Relaxed structures: Pm-3m PrMg(111) on Fm-3m Rh(111)

1 cell of PrMg(111) on 4 of Rh(111), with [1-10] along [10-1]; the film is strained by −2.9% and −2.9% in the plane and +1.5% along its normal. The learned potential PET-MAD placed the film on the substrate, for up to three pairs of terminations. DFT then relaxed up to 6 Å on each side of the interface, with the rest of the substrate held and the rest of the film rigid, and the same atoms of each slab alone.

The interface (6 Mg, 6 Pr and 24 Rh atoms), relaxed in r2SCAN+rVV10:
36
Lattice="5.3662 0 0 -2.6831 4.6473 0 0 0 38.4" pbc="T T F"
Rh 1.344 0.774 6.629
Rh 4.027 0.774 6.629
Rh 0.002 3.098 6.629
Rh 2.685 3.098 6.629
Rh 0.001 1.547 8.768
Rh 2.684 1.547 8.768
Rh -1.341 3.871 8.768
Rh 1.342 3.871 8.768
Rh 0.006 0.005 10.931
Rh 2.689 0.005 10.931
Rh -1.336 2.328 10.931
Rh 1.347 2.328 10.931
Rh 1.346 0.779 13.123
Rh 4.025 0.778 13.114
Rh 0.004 3.108 13.114
Rh 2.691 3.101 13.134
Rh 0.008 1.553 15.246
Rh 2.692 1.522 15.329
Rh -1.307 3.89 15.329
Rh 1.335 3.884 15.307
Rh 5.352 0.021 17.425
Rh -1.338 2.33 17.44
Rh 1.324 2.338 17.426
Rh 2.672 0.015 18.103
Mg 2.684 3.109 19.499
Pr 0.004 1.558 19.85
Mg 2.684 0.012 21.06
Pr 2.681 3.113 22.71
Mg 0.001 1.563 23.616
Pr 2.681 0.017 24.799
Mg 2.68 3.115 25.945
Pr -0.001 1.564 27.056
Mg 2.685 0.013 28.354
Pr 2.686 3.108 29.497
Mg 0.007 1.556 30.43
Pr 2.692 0.006 31.702

The strained slab of Pm-3m PrMg(111) alone (6 Mg and 6 Pr atoms), relaxed in r2SCAN+rVV10:
12
Lattice="5.3662 0 0 -2.6831 4.6473 0 0 0 25.6" pbc="T T F"
Mg 2.68 3.124 6.627
Pr 0 1.574 7.716
Mg 2.682 0.025 8.546
Pr 2.683 3.124 9.88
Mg -0.005 1.578 11.02
Pr 2.678 0.03 12.108
Mg 2.678 3.128 13.255
Pr -0.003 1.578 14.365
Mg 2.683 0.026 15.663
Pr 2.684 3.121 16.806
Mg 0.005 1.569 17.74
Pr 2.69 0.019 19.012

The interface (6 Mg, 6 Pr and 24 Rh atoms), relaxed in r2SCAN+rVV10:
36
Lattice="5.3662 0 0 -2.6831 4.6473 0 0 0 38.4" pbc="T T F"
Rh 1.344 0.774 6.787
Rh 4.027 0.774 6.787
Rh 0.002 3.098 6.787
Rh 2.685 3.098 6.787
Rh 0.001 1.547 8.926
Rh 2.684 1.547 8.926
Rh -1.341 3.871 8.926
Rh 1.342 3.871 8.926
Rh 0.006 0.005 11.089
Rh 2.689 0.005 11.089
Rh -1.336 2.328 11.089
Rh 1.347 2.328 11.089
Rh 1.342 0.781 13.273
Rh 4.021 0.784 13.28
Rh 0.003 3.103 13.29
Rh 2.683 3.104 13.273
Rh 2.695 1.549 15.435
Rh 0.011 1.518 15.473
Rh -1.352 3.886 15.465
Rh 1.379 3.888 15.473
Rh -1.321 2.349 17.592
Rh 1.314 2.346 17.601
Rh -0.005 4.627 17.592
Rh -0.001 0.007 18.532
Pr 2.68 1.558 19.828
Mg -0.003 3.107 19.843
Pr -0.004 0.01 21.457
Mg 2.667 1.567 23.029
Pr -0.004 3.109 23.75
Mg 5.355 0.016 25.022
Pr 2.671 1.565 26.168
Mg -0.011 3.111 27.323
Pr 5.351 0.011 28.478
Mg 2.669 1.552 29.764
Pr -0.011 3.101 30.739
Mg 5.358 0.003 31.699

The strained slab of Pm-3m PrMg(111) alone (6 Mg and 6 Pr atoms), relaxed in r2SCAN+rVV10:
12
Lattice="5.3662 0 0 -2.6831 4.6473 0 0 0 25.6" pbc="T T F"
Pr 2.697 1.552 6.691
Mg 0.009 3.104 7.896
Pr -2.664 4.646 8.955
Mg 2.709 1.543 10.045
Pr 0.014 3.098 11.268
Mg -2.67 4.646 12.339
Pr 2.697 1.548 13.485
Mg 0.014 3.094 14.64
Pr -2.673 4.642 15.795
Mg 2.695 1.536 17.081
Pr 0.014 3.084 18.055
Mg -2.666 4.634 19.016
